Relaxed structures from a DFT study of interstitial H in amorphous In2O3

They can include metastable forms and reference structures, such as a clean host or a free molecule. Learned potentials proposed many of the starting structures, and made any amorphous part.

A periodic cell (HIn72O108, charge +1), relaxed in HSE06:
181
Lattice="13.5936 0 0 0 13.5936 0 0 0 13.5936" pbc="T T T"
O 9.848 4.465 0.033
O 6.293 3.709 0.066
O 3.651 2.909 0.21
In 10.799 8.878 0.205
O 3.343 11.523 0.208
In 11.612 12.976 0.365
O 8.387 11.831 0.459
O 0.077 12.554 0.488
In 7.339 10.135 0.563
O 12.774 4.668 0.696
O 1.178 6.667 0.681
In 5.716 7.308 0.754
O 4.052 8.647 0.795
O 12.018 1.499 0.935
O 9.607 0.409 0.978
In 7.981 4.802 1.021
O 5.513 0.666 1.108
O 11.886 7.179 1.078
In 4.64 4.458 1.26
O 13.484 9.705 1.438
In 2.178 9.92 1.466
O 2.504 0.144 1.567
In 0.372 0.851 1.618
In 10.956 5.373 1.581
O 1.24 2.75 1.651
In 1.085 4.732 1.733
In 4.362 12.534 1.756
O 6.906 8.605 1.938
In 10.17 2.143 1.983
O 5.98 11.139 2.027
O 8.223 2.951 2.105
O 6.202 5.646 2.073
O 10.257 9.45 2.122
In 3.146 2.001 2.182
O 9.156 6.245 2.182
In 13.563 7.654 2.253
In 9.104 12.367 2.296
O 3.056 5.138 2.438
O 11.213 12.216 2.423
In 6.64 1.713 2.517
O 4.944 2.885 2.941
O 11.035 3.8 2.929
In 12.056 10.275 2.889
In 8.835 8.131 2.994
O 3.332 10.805 2.964
O 1.801 8.459 3.057
In 5.095 9.444 3.082
O 7.803 0.166 3.386
O 0.552 5.875 3.416
O 13.361 0.799 3.542
O 8.4 11.025 3.738
O 4.765 13.172 3.74
In 2.741 6.667 3.849
O 4.606 7.528 3.752
O 12.678 8.494 4.011
In 6.555 12.08 3.983
O 10.409 1.318 4.121
O 2.468 2.245 4.133
In 6.171 6.141 4.06
In 11.86 13.18 4.237
O 13.055 11.288 4.439
O 7.449 7.611 4.491
In 11.36 3.073 4.8
O 9.901 8.588 4.85
In 0.95 9.129 4.91
O 5.401 10.52 4.906
In 3.553 11.856 4.87
In 4.037 3.162 5.007
In 0.863 1.485 5.188
In 8.734 0.556 5.321
O 5.392 4.741 5.309
O 13.302 3.3 5.371
In 0.606 5.144 5.378
In 9.398 10.542 5.524
O 10.272 12.466 5.537
O 1.987 13.186 5.549
O 2.672 4.837 5.592
O 8.163 5.157 5.716
O 1.765 7.325 5.706
O 7.225 2.028 5.805
H 9.022 4.701 5.82
In 11.612 8.066 5.916
O 2.13 10.535 5.936
O 7.13 12.676 6.007
O 12.794 0.139 6.087
In 8.492 7.312 6.238
In 0.434 11.919 6.191
O 4.397 1.604 6.362
O 10.467 3.804 6.489
O 12.872 6.257 6.499
In 6.729 3.903 6.675
O 13.229 9.189 6.658
O 7.921 9.529 6.726
In 6.234 10.878 6.927
O 4.405 12.171 6.911
In 6.094 0.666 6.995
O 10.346 6.929 7.144
O 1.462 1.779 7.234
In 2.978 0.316 7.304
O 9.337 0.695 7.321
O 10.565 10.027 7.274
In 3.433 5.571 7.369
In 11.276 13.273 7.452
In 0.65 7.594 7.643
In 11.509 5.214 7.752
O 4.782 4.072 7.863
O 7.425 6.784 7.938
In 3.174 10.491 7.876
O 13.006 11.812 8.008
In 9.696 2.657 8.152
O 5.084 9.681 8.194
O 11.586 1.65 8.381
O 7.729 3.581 8.448
In 13.591 2.199 8.546
O 1.724 6.052 8.612
O 4.192 6.995 8.58
In 8.926 9.785 8.593
In 12.223 9.963 8.609
O 2.268 12.275 8.637
O 1.873 9.068 8.659
O 7.537 11.441 8.678
O 13.152 4.201 8.763
O 6.771 0.79 8.942
In 5.974 7.873 8.951
O 12.635 7.955 9.025
O 3.952 0.895 9.055
O 10.182 4.531 9.228
In 8.529 13.258 9.163
O 10.582 12.612 9.333
In 4.109 2.893 9.369
In 8.241 5.497 9.389
In 0.483 12.38 9.828
In 2.68 7.633 9.897
O 9.275 1.528 10.014
O 7.488 9.03 9.991
O 10.468 9.588 10.034
O 13.414 0.728 10.06
O 2.284 3.334 10.196
In 0.773 4.933 10.286
In 7.347 2.358 10.351
In 3.592 13.037 10.428
In 11.32 1.055 10.494
O 6.562 6.486 10.519
In 11.349 7.604 10.58
In 6.751 10.906 10.684
O 12.843 10.918 10.7
O 9.491 6.694 10.824
O 4.784 11.45 10.877
O 5.402 3.169 11
O 8.47 12.047 11.135
O 8.1 4.199 11.152
In 10.672 11.387 11.157
O 12.106 5.717 11.267
O 1.899 12.164 11.34
O 1.454 6.686 11.38
O 3.835 8.327 11.433
In 10.254 4.513 11.509
O 11.462 2.793 11.623
In 7.908 7.774 11.714
In 6.146 4.998 11.947
O 3.577 0.823 12.066
O 7.116 1.088 12.062
O 10.724 13.344 12.08
In 2.272 2.639 12.207
O 0.768 4.141 12.262
O 12.304 8.342 12.331
In 4.079 10.123 12.43
O 6.22 9.743 12.47
In 13.439 10.178 12.683
In 8.593 13.462 12.751
O 0.813 1.356 12.941
In 5.347 1.801 12.922
In 13.226 6.337 12.883
In 2.77 7.331 13.011
O 1.755 9.419 13.044
In 12.862 2.878 13.115
O 8.882 8.961 13.088
O 11.429 10.876 13.135
In 1.965 13.125 13.143
O 7.228 6.422 13.205
O 4.42 5.947 13.257

A periodic cell (HIn72O108, charge +1), relaxed in r2SCAN:
181
Lattice="13.5936 0 0 0 13.5936 0 0 0 13.5936" pbc="T T T"
O 9.786 4.618 0.015
O 3.628 2.808 0.244
In 10.771 8.925 0.188
O 3.416 11.504 0.24
O 0.1 12.409 0.34
O 8.403 11.779 0.398
In 11.634 12.996 0.353
In 7.259 10.135 0.473
O 12.731 4.689 0.686
O 1.129 6.729 0.7
In 5.684 7.231 0.732
O 4.013 8.539 0.773
In 7.886 4.653 0.893
O 9.634 0.349 0.971
O 12.043 1.496 0.971
O 5.673 0.528 1.121
O 11.805 7.209 1.112
In 4.661 4.365 1.244
O 13.511 9.681 1.461
In 2.307 9.829 1.516
O 2.55 0.143 1.634
In 0.435 0.879 1.612
In 1.1 4.737 1.617
In 10.945 5.377 1.597
O 6.923 8.558 1.815
In 4.428 12.482 1.801
O 1.27 2.765 1.879
In 10.17 2.068 2.026
O 6.266 5.581 2.034
O 8.216 2.885 2.063
O 10.259 9.577 2.1
O 6.061 11.074 2.09
O 3.055 5.203 2.239
In 9.174 12.205 2.24
In 13.538 7.654 2.294
In 3.163 1.995 2.418
O 11.291 12.223 2.43
O 9.18 6.31 2.495
In 6.65 1.62 2.66
O 5.006 2.882 2.879
O 10.949 3.813 2.939
In 12.112 10.283 2.92
O 3.448 10.744 3.012
O 1.806 8.425 3.132
In 8.74 8.477 3.05
O 7.939 0.044 3.342
In 5.335 9.327 3.261
O 0.528 5.864 3.36
H 9.008 5.865 3.366
O 13.512 0.748 3.553
O 4.637 7.42 3.715
O 8.437 10.869 3.731
In 2.763 6.602 3.771
O 4.846 13.191 3.766
In 6.624 12.059 4.001
O 10.533 1.298 4.093
In 6.303 6.133 4.063
O 12.667 8.493 4.061
In 11.986 13.164 4.23
O 2.597 2.312 4.385
O 7.202 8.015 4.415
O 13.174 11.269 4.455
In 11.334 3.115 4.825
O 9.887 8.608 4.871
In 3.601 11.828 4.892
O 8.23 5.553 4.959
In 0.965 9.135 4.966
O 5.46 10.542 4.98
In 8.909 0.451 5.257
In 0.908 1.499 5.261
O 5.648 4.628 5.347
O 2.672 5.031 5.31
In 0.552 5.157 5.314
In 4.063 3.282 5.449
O 13.287 3.299 5.397
O 7.442 1.994 5.457
O 10.377 12.433 5.514
In 9.411 10.573 5.595
O 2.056 13.184 5.56
O 1.812 7.366 5.909
In 11.579 8.097 5.984
O 2.169 10.518 5.984
O 7.247 12.663 6.008
O 12.857 0.15 6.092
In 7.526 3.994 6.096
In 8.434 7.394 6.104
O 4.562 1.46 6.345
In 0.51 11.925 6.251
O 10.357 3.784 6.494
O 12.826 6.278 6.466
O 13.209 9.255 6.693
O 7.926 9.53 6.75
In 6.36 0.815 6.914
In 6.247 10.912 6.986
O 4.401 12.089 6.965
In 3.16 5.879 7.201
O 10.261 6.95 7.175
In 3.094 0.285 7.311
O 9.38 0.667 7.313
O 1.522 1.74 7.306
O 10.588 10.023 7.307
O 3.938 4.004 7.53
In 11.363 13.304 7.494
In 11.453 5.228 7.725
In 0.569 7.653 7.707
O 7.37 6.702 7.772
In 3.188 10.477 7.941
O 13.026 11.859 8.048
O 7.744 3.577 8.135
In 9.746 2.618 8.195
O 5.107 9.648 8.223
O 11.676 1.657 8.434
O 4.138 6.959 8.605
In 8.938 9.721 8.611
In 0.154 2.245 8.723
O 1.599 6.113 8.697
O 1.816 9.13 8.749
In 12.227 10.022 8.685
O 7.562 11.422 8.687
O 2.264 12.294 8.664
O 13.078 4.223 8.766
O 6.812 0.762 8.906
In 5.959 7.819 8.866
O 12.551 7.974 9.032
O 3.958 0.946 9.097
In 3.839 2.977 9.244
O 10.148 4.516 9.227
In 8.567 13.229 9.191
In 8.18 5.44 9.261
O 10.614 12.604 9.356
In 2.628 7.63 9.931
In 0.502 12.386 9.894
O 9.251 1.539 10.032
O 7.482 8.971 9.96
O 1.954 3.169 10.141
O 10.447 9.591 10.085
O 13.444 0.736 10.207
In 7.229 2.328 10.285
In 0.614 4.978 10.357
O 6.555 6.45 10.42
In 3.588 13.041 10.407
In 11.328 1.066 10.518
In 11.306 7.625 10.613
In 6.724 10.864 10.646
O 12.825 10.94 10.745
O 5.267 3.241 10.784
O 9.474 6.638 10.809
O 4.742 11.407 10.79
O 8.019 4.151 11.039
O 8.446 12.041 11.14
In 10.646 11.398 11.199
O 12.131 5.72 11.268
O 1.381 6.702 11.441
O 3.848 8.263 11.431
O 1.946 12.084 11.388
In 10.195 4.545 11.461
O 11.421 2.833 11.648
In 7.874 7.722 11.682
In 6.023 4.979 11.837
O 7.037 1.053 11.999
O 3.555 0.778 12.087
O 10.699 13.378 12.085
In 2.266 2.596 12.217
O 12.295 8.403 12.347
In 3.968 10.119 12.347
O 0.827 4.143 12.378
O 6.148 9.71 12.401
In 13.48 10.334 12.809
In 8.55 13.478 12.758
In 13.173 6.457 12.912
In 5.318 1.698 13.004
In 2.766 7.283 13.026
O 0.81 1.34 13.057
In 12.843 2.893 13.12
O 7.197 6.344 13.145
O 8.849 8.929 13.059
O 1.796 9.448 13.059
O 4.409 5.858 13.184
O 11.381 10.915 13.175
In 2.038 13.088 13.189
O 6.258 3.633 13.523

A periodic cell (HIn72O108, charge +1), relaxed in HSE06:
181
Lattice="13.5936 0 0 0 13.5936 0 0 0 13.5936" pbc="T T T"
O 9.78 4.665 -0.001
O 3.628 2.817 0.197
In 10.782 8.929 0.188
O 3.44 11.531 0.204
O 0.09 12.401 0.309
In 11.641 12.995 0.354
In 7.244 10.123 0.516
O 8.318 11.801 0.464
O 12.744 4.675 0.683
O 1.129 6.721 0.688
In 5.692 7.225 0.729
In 7.871 4.598 0.802
O 4.016 8.512 0.756
O 9.64 0.332 0.973
O 12.047 1.492 0.967
O 5.657 0.454 1.093
O 11.818 7.191 1.109
In 4.662 4.361 1.188
O 13.499 9.669 1.475
In 2.33 9.832 1.535
O 2.537 0.197 1.608
In 0.442 0.92 1.623
In 1.105 4.747 1.615
In 10.958 5.357 1.582
O 7.02 8.497 1.803
In 4.367 12.447 1.839
O 1.29 2.789 1.907
In 10.174 2.046 2.025
O 8.218 2.848 1.981
O 6.299 5.552 1.997
O 10.3 9.555 2.111
O 3.073 5.205 2.205
O 5.98 10.959 2.168
In 13.556 7.66 2.279
In 9.169 12.217 2.267
In 3.169 2.012 2.429
O 11.277 12.222 2.424
In 6.655 1.581 2.555
O 9.282 6.313 2.584
O 5.035 2.852 2.759
O 10.938 3.793 2.923
In 12.133 10.294 2.919
In 8.841 8.406 3.04
O 3.162 10.999 2.984
O 1.841 8.406 3.148
O 7.913 0.049 3.349
O 0.554 5.876 3.349
H 9.078 5.847 3.428
In 5.656 9.19 3.426
O 13.502 0.744 3.554
In 2.811 6.593 3.729
O 4.703 7.372 3.721
O 8.41 10.88 3.739
O 4.838 13.184 3.777
In 6.336 6.045 4.033
In 6.591 12.067 4.007
O 10.515 1.3 4.089
O 12.703 8.486 4.052
In 11.961 13.171 4.227
O 2.623 2.306 4.403
O 7.247 7.975 4.385
O 13.087 11.293 4.476
In 11.356 3.098 4.801
O 9.894 8.616 4.889
In 3.552 11.832 4.876
O 8.208 5.546 4.997
In 0.991 9.09 4.985
O 5.429 10.532 4.989
In 8.894 0.446 5.268
In 0.912 1.49 5.254
O 13.31 3.302 5.332
O 5.651 4.557 5.309
O 2.682 5.074 5.301
In 0.572 5.153 5.286
O 7.465 1.982 5.528
In 4.021 3.29 5.527
O 10.336 12.439 5.488
In 9.4 10.575 5.596
O 2.027 13.185 5.588
In 11.61 8.04 5.926
O 1.832 7.383 5.974
O 2.12 10.522 5.984
O 7.204 12.67 6.015
O 12.823 0.152 6.088
In 7.505 3.975 6.107
In 8.454 7.396 6.125
In 0.471 11.926 6.229
O 4.548 1.486 6.428
O 10.426 3.75 6.489
O 12.862 6.247 6.462
O 13.174 9.224 6.675
O 7.909 9.545 6.748
In 6.349 0.814 6.93
O 4.361 12.074 6.942
In 6.221 10.923 6.996
O 10.302 6.909 7.102
In 3.126 5.925 7.215
In 3.071 0.269 7.328
O 9.391 0.66 7.319
O 1.495 1.728 7.304
O 10.531 10.082 7.336
O 3.874 4.042 7.545
In 11.356 13.32 7.506
In 11.48 5.198 7.707
In 0.55 7.669 7.733
O 7.404 6.751 7.799
In 3.165 10.473 7.92
O 13.015 11.851 8.039
O 7.779 3.62 8.123
In 9.745 2.622 8.188
O 5.083 9.634 8.186
O 11.665 1.663 8.449
O 4.145 6.955 8.626
In 8.902 9.767 8.626
In 0.141 2.236 8.723
O 1.586 6.138 8.716
O 1.827 9.119 8.746
In 12.181 10.033 8.659
O 7.532 11.447 8.706
O 2.26 12.276 8.679
O 13.096 4.213 8.785
O 6.831 0.8 8.909
In 5.958 7.833 8.871
O 12.532 8.009 9.036
O 3.922 0.933 9.112
In 3.848 2.962 9.23
O 10.164 4.532 9.21
In 8.563 13.244 9.196
In 8.197 5.451 9.261
O 10.604 12.625 9.364
In 2.632 7.639 9.936
In 0.49 12.382 9.889
O 9.251 1.551 10.024
O 7.463 8.998 9.98
O 1.987 3.176 10.15
O 10.428 9.612 10.086
O 13.422 0.728 10.189
In 7.247 2.335 10.322
In 0.642 4.972 10.358
O 6.578 6.466 10.411
In 3.574 13.027 10.418
In 11.314 1.074 10.526
In 11.316 7.653 10.623
O 5.305 3.281 10.706
In 6.728 10.885 10.683
O 12.821 10.947 10.747
O 9.491 6.659 10.795
O 4.751 11.416 10.802
O 8.044 4.167 11.031
In 10.667 11.41 11.193
O 8.445 12.052 11.153
O 12.129 5.744 11.274
In 10.215 4.564 11.44
O 1.4 6.695 11.446
O 3.82 8.297 11.437
O 1.92 12.125 11.388
O 11.405 2.836 11.659
In 7.902 7.724 11.68
In 6.009 4.997 11.798
O 7.05 1.065 12.032
O 3.549 0.78 12.076
O 10.697 13.378 12.092
In 2.256 2.59 12.207
O 0.808 4.124 12.349
O 12.296 8.407 12.358
O 6.153 9.746 12.435
In 3.991 10.128 12.365
In 13.483 10.352 12.825
In 8.544 13.455 12.777
In 13.175 6.459 12.909
In 5.294 1.654 13.011
In 2.769 7.298 13.025
O 0.804 1.356 13.072
In 12.838 2.892 13.108
O 7.183 6.346 13.12
O 8.857 8.926 13.07
O 1.787 9.467 13.103
O 4.419 5.868 13.163
O 11.374 10.916 13.171
In 2.031 13.093 13.196
O 6.24 3.622 13.457

A periodic cell (HIn72O108, charge +1), relaxed in r2SCAN:
181
Lattice="13.5936 0 0 0 13.5936 0 0 0 13.5936" pbc="T T T"
O 9.853 4.418 0.026
O 3.666 2.842 0.23
In 10.788 8.917 0.21
O 3.455 11.525 0.217
In 11.613 13.005 0.371
In 7.285 10.151 0.528
O 8.365 11.831 0.451
O 0.12 12.625 0.492
O 12.735 4.734 0.698
O 1.169 6.716 0.707
In 5.694 7.27 0.732
O 4.014 8.568 0.72
O 12.074 1.493 0.948
O 9.622 0.4 0.973
In 7.966 4.758 0.974
O 5.643 0.526 1.134
O 11.866 7.231 1.111
In 4.705 4.389 1.252
O 1.186 2.689 1.442
O 13.547 9.704 1.445
In 2.324 9.861 1.528
O 2.518 0.216 1.595
In 1.076 4.719 1.636
In 10.932 5.395 1.597
In 0.38 0.772 1.746
O 7.029 8.521 1.794
In 4.383 12.478 1.851
In 10.155 2.137 1.996
O 6.241 5.617 2.044
O 8.197 2.928 2.121
O 9.135 6.265 2.135
O 10.285 9.542 2.131
O 5.985 10.991 2.161
In 3.097 2.085 2.313
O 3.033 5.067 2.293
In 13.586 7.669 2.29
In 9.142 12.292 2.286
O 11.262 12.249 2.428
In 6.626 1.653 2.641
O 4.956 2.88 2.903
O 11.062 3.795 2.92
In 12.131 10.307 2.897
In 8.9 8.154 2.952
O 3.118 11.062 2.986
O 1.877 8.4 3.128
O 7.885 0.096 3.376
O 0.543 5.86 3.362
In 5.718 9.185 3.444
O 13.362 0.912 3.635
O 4.707 7.378 3.749
O 8.397 10.947 3.742
In 2.822 6.569 3.763
O 4.833 13.217 3.799
In 6.585 12.088 4.021
O 10.453 1.316 4.11
In 6.375 6.042 4.075
O 12.732 8.526 4.058
O 2.449 2.378 4.262
In 11.896 13.2 4.266
O 7.291 7.966 4.365
O 13.079 11.35 4.443
In 11.32 3.111 4.826
O 9.905 8.542 4.842
In 3.553 11.857 4.886
In 1.036 9.092 4.97
O 5.421 10.533 5.002
O 8.161 5.515 5.138
In 8.846 0.475 5.306
In 0.864 1.517 5.322
O 5.575 4.593 5.342
O 2.665 5.015 5.311
In 0.552 5.16 5.318
In 4.004 3.237 5.356
O 13.263 3.324 5.463
In 9.407 10.528 5.528
O 10.314 12.437 5.546
O 7.369 1.987 5.574
O 1.994 13.203 5.586
O 1.854 7.354 5.927
In 11.605 8.105 5.973
O 2.15 10.532 5.992
O 7.194 12.675 6.038
O 12.818 0.147 6.127
In 8.467 7.364 6.139
In 7.387 3.974 6.223
In 0.454 11.901 6.224
O 4.453 1.43 6.298
O 10.402 3.767 6.534
O 12.843 6.297 6.467
O 13.238 9.261 6.687
O 7.92 9.518 6.721
In 6.233 0.772 6.939
In 6.245 10.915 6.998
O 4.386 12.104 6.964
In 3.191 5.844 7.199
O 10.298 6.969 7.208
In 3.035 0.266 7.345
O 9.386 0.681 7.349
O 10.589 9.999 7.264
O 1.496 1.746 7.351
O 3.959 3.963 7.505
In 11.334 13.291 7.513
In 11.464 5.231 7.727
In 0.589 7.647 7.71
O 7.407 6.736 7.837
In 3.193 10.472 7.932
O 13.018 11.842 8.056
In 9.754 2.629 8.22
O 7.725 3.579 8.241
O 5.111 9.656 8.243
O 11.687 1.635 8.492
O 4.161 6.949 8.589
In 8.938 9.713 8.583
O 1.623 6.105 8.697
In 12.216 9.996 8.663
O 7.572 11.416 8.692
O 2.285 12.274 8.702
In 0.13 2.266 8.759
O 13.084 4.241 8.774
O 1.828 9.129 8.753
O 6.788 0.759 8.911
In 5.965 7.825 8.906
O 12.574 7.961 9.04
O 3.953 0.94 9.103
In 3.848 2.977 9.239
In 8.55 13.237 9.194
O 10.165 4.521 9.255
In 8.204 5.463 9.321
O 10.606 12.601 9.383
In 2.657 7.625 9.918
In 0.51 12.328 9.876
O 7.499 8.982 9.968
O 9.24 1.541 10.054
O 1.958 3.192 10.135
O 10.455 9.584 10.056
O 13.46 0.698 10.267
In 7.218 2.348 10.27
In 0.609 5.005 10.364
In 3.605 13.044 10.444
In 11.294 1.05 10.544
O 6.561 6.462 10.459
In 11.302 7.596 10.596
In 6.744 10.862 10.666
O 12.832 10.9 10.736
O 5.248 3.248 10.815
O 4.767 11.415 10.84
O 9.478 6.632 10.86
O 8.029 4.147 11.07
In 10.636 11.369 11.211
O 8.451 12.042 11.158
O 12.148 5.713 11.278
O 1.387 6.731 11.434
O 3.878 8.26 11.413
O 1.917 12.128 11.408
In 10.218 4.496 11.494
H 0.418 1.019 11.648
O 11.525 2.822 11.627
In 7.883 7.757 11.713
In 6.071 4.975 11.88
O 7.036 1.053 11.982
O 3.562 0.805 12.11
O 10.692 13.351 12.101
In 2.342 2.698 12.203
O 12.289 8.381 12.329
O 0.853 4.179 12.395
O 6.201 9.685 12.433
In 4.032 10.087 12.391
O 0.753 1.315 12.573
In 13.486 10.198 12.732
In 8.541 13.491 12.766
In 13.191 6.453 12.926
In 5.351 1.71 13.013
In 2.779 7.285 13.011
O 8.9 9.021 13.015
O 1.815 9.455 13.049
In 12.87 2.934 13.188
O 4.417 5.867 13.211
O 7.21 6.371 13.158
O 11.463 10.913 13.18
In 2.074 13.087 13.215
O 6.306 3.646 13.569

A periodic cell (HIn72O108, charge +1), relaxed in HSE06:
181
Lattice="13.5936 0 0 0 13.5936 0 0 0 13.5936" pbc="T T T"
O 3.672 2.851 0.189
In 10.79 8.916 0.217
O 3.447 11.528 0.218
In 11.624 13.006 0.38
O 8.362 11.829 0.477
O 0.119 12.679 0.521
In 7.288 10.15 0.552
O 12.742 4.719 0.698
O 1.164 6.71 0.696
In 5.696 7.268 0.733
O 4.003 8.55 0.725
O 12.077 1.512 0.945
In 7.969 4.77 0.947
O 9.633 0.394 0.977
O 5.662 0.48 1.099
O 11.875 7.214 1.107
In 4.712 4.386 1.211
O 1.223 2.7 1.5
O 13.544 9.692 1.468
In 2.311 9.849 1.536
O 2.535 0.24 1.59
In 1.081 4.721 1.627
In 10.933 5.384 1.579
In 0.388 0.805 1.75
O 7.031 8.516 1.799
In 4.375 12.46 1.855
In 10.168 2.124 2.003
O 6.241 5.614 2.034
O 8.221 2.92 2.053
O 9.146 6.246 2.142
O 10.305 9.498 2.145
O 5.977 10.974 2.181
In 3.117 2.089 2.337
O 3.045 5.073 2.256
In 13.59 7.662 2.284
In 9.137 12.311 2.301
O 11.25 12.237 2.425
In 6.657 1.647 2.54
O 4.995 2.855 2.786
O 11.045 3.793 2.915
In 12.132 10.298 2.901
In 8.913 8.124 2.953
O 3.076 11.07 2.974
O 1.882 8.376 3.146
O 7.866 0.111 3.377
O 0.562 5.857 3.351
In 5.756 9.171 3.468
O 13.384 0.869 3.643
In 2.852 6.554 3.72
O 4.725 7.373 3.771
O 8.397 10.985 3.759
O 4.804 13.179 3.799
In 6.57 12.096 4.027
O 10.459 1.313 4.105
In 6.372 6.021 4.069
O 12.749 8.504 4.054
O 2.499 2.364 4.301
In 11.888 13.191 4.264
O 7.312 7.945 4.359
O 13.023 11.342 4.46
In 11.345 3.099 4.807
O 9.906 8.557 4.848
In 3.53 11.833 4.877
In 1.037 9.046 4.992
O 5.422 10.527 4.996
O 8.131 5.526 5.162
In 8.849 0.464 5.307
In 0.879 1.5 5.316
O 5.585 4.533 5.305
O 2.67 5.061 5.307
In 0.566 5.155 5.297
O 13.292 3.316 5.4
In 3.968 3.254 5.458
In 9.401 10.531 5.537
O 10.298 12.441 5.535
O 7.411 1.978 5.618
O 1.989 13.187 5.603
In 11.618 8.051 5.926
O 1.855 7.369 6.001
O 2.11 10.521 5.982
O 7.163 12.684 6.043
O 12.801 0.137 6.124
In 8.474 7.373 6.143
In 7.388 3.96 6.205
In 0.433 11.9 6.208
O 4.466 1.454 6.383
O 10.457 3.732 6.527
O 12.867 6.264 6.467
O 13.194 9.227 6.677
O 7.91 9.54 6.728
O 4.347 12.069 6.947
In 6.26 0.789 6.951
In 6.224 10.915 6.997
O 10.325 6.928 7.138
In 3.15 5.895 7.216
O 10.534 10.047 7.299
In 3.035 0.244 7.357
O 9.391 0.671 7.351
O 1.476 1.713 7.351
O 3.884 4.002 7.525
In 11.329 13.297 7.516
In 11.481 5.202 7.71
In 0.563 7.658 7.739
O 7.447 6.798 7.867
In 3.172 10.462 7.919
O 13.016 11.83 8.049
In 9.751 2.628 8.207
O 7.753 3.61 8.211
O 5.09 9.638 8.209
O 11.678 1.632 8.496
O 4.165 6.938 8.622
In 8.899 9.75 8.603
In 12.171 10.005 8.637
In 0.117 2.249 8.749
O 1.606 6.13 8.721
O 7.539 11.438 8.71
O 2.282 12.256 8.718
O 13.099 4.222 8.79
O 1.837 9.116 8.755
O 6.806 0.79 8.917
In 5.963 7.834 8.911
O 12.552 7.995 9.047
O 3.912 0.932 9.124
In 3.863 2.967 9.235
O 10.173 4.528 9.232
In 8.549 13.245 9.197
In 8.214 5.469 9.305
O 10.603 12.619 9.389
In 2.658 7.631 9.93
In 0.5 12.33 9.871
O 9.244 1.546 10.039
O 7.474 9.01 9.995
O 10.435 9.603 10.066
O 2.001 3.213 10.153
O 13.446 0.698 10.256
In 7.24 2.352 10.296
In 0.631 4.994 10.365
In 11.284 1.053 10.544
O 6.581 6.471 10.454
In 3.584 13.037 10.46
In 11.307 7.613 10.602
In 6.739 10.888 10.697
O 12.833 10.901 10.73
O 5.288 3.273 10.761
O 9.492 6.649 10.834
O 4.762 11.427 10.852
O 8.048 4.161 11.045
In 10.655 11.382 11.206
O 8.452 12.055 11.164
O 12.153 5.728 11.276
O 1.404 6.716 11.443
O 3.846 8.293 11.43
O 1.887 12.169 11.419
In 10.226 4.513 11.468
O 11.495 2.821 11.629
H 0.421 1.028 11.659
In 7.91 7.752 11.704
In 6.082 4.985 11.858
O 7.06 1.072 12.013
O 3.565 0.799 12.113
O 10.701 13.347 12.111
In 2.34 2.696 12.196
O 12.281 8.37 12.338
O 0.833 4.16 12.383
In 4.043 10.099 12.41
O 6.193 9.746 12.465
O 0.751 1.332 12.57
In 13.478 10.166 12.704
In 8.545 13.475 12.78
In 13.191 6.438 12.924
In 5.343 1.694 13.012
In 2.783 7.287 13.014
O 8.9 8.996 13.037
O 7.201 6.388 13.145
O 1.794 9.467 13.073
In 12.85 2.939 13.164
O 4.43 5.882 13.198
O 11.484 10.906 13.173
In 2.073 13.093 13.232
O 6.312 3.657 13.534
O 9.848 4.489 13.579
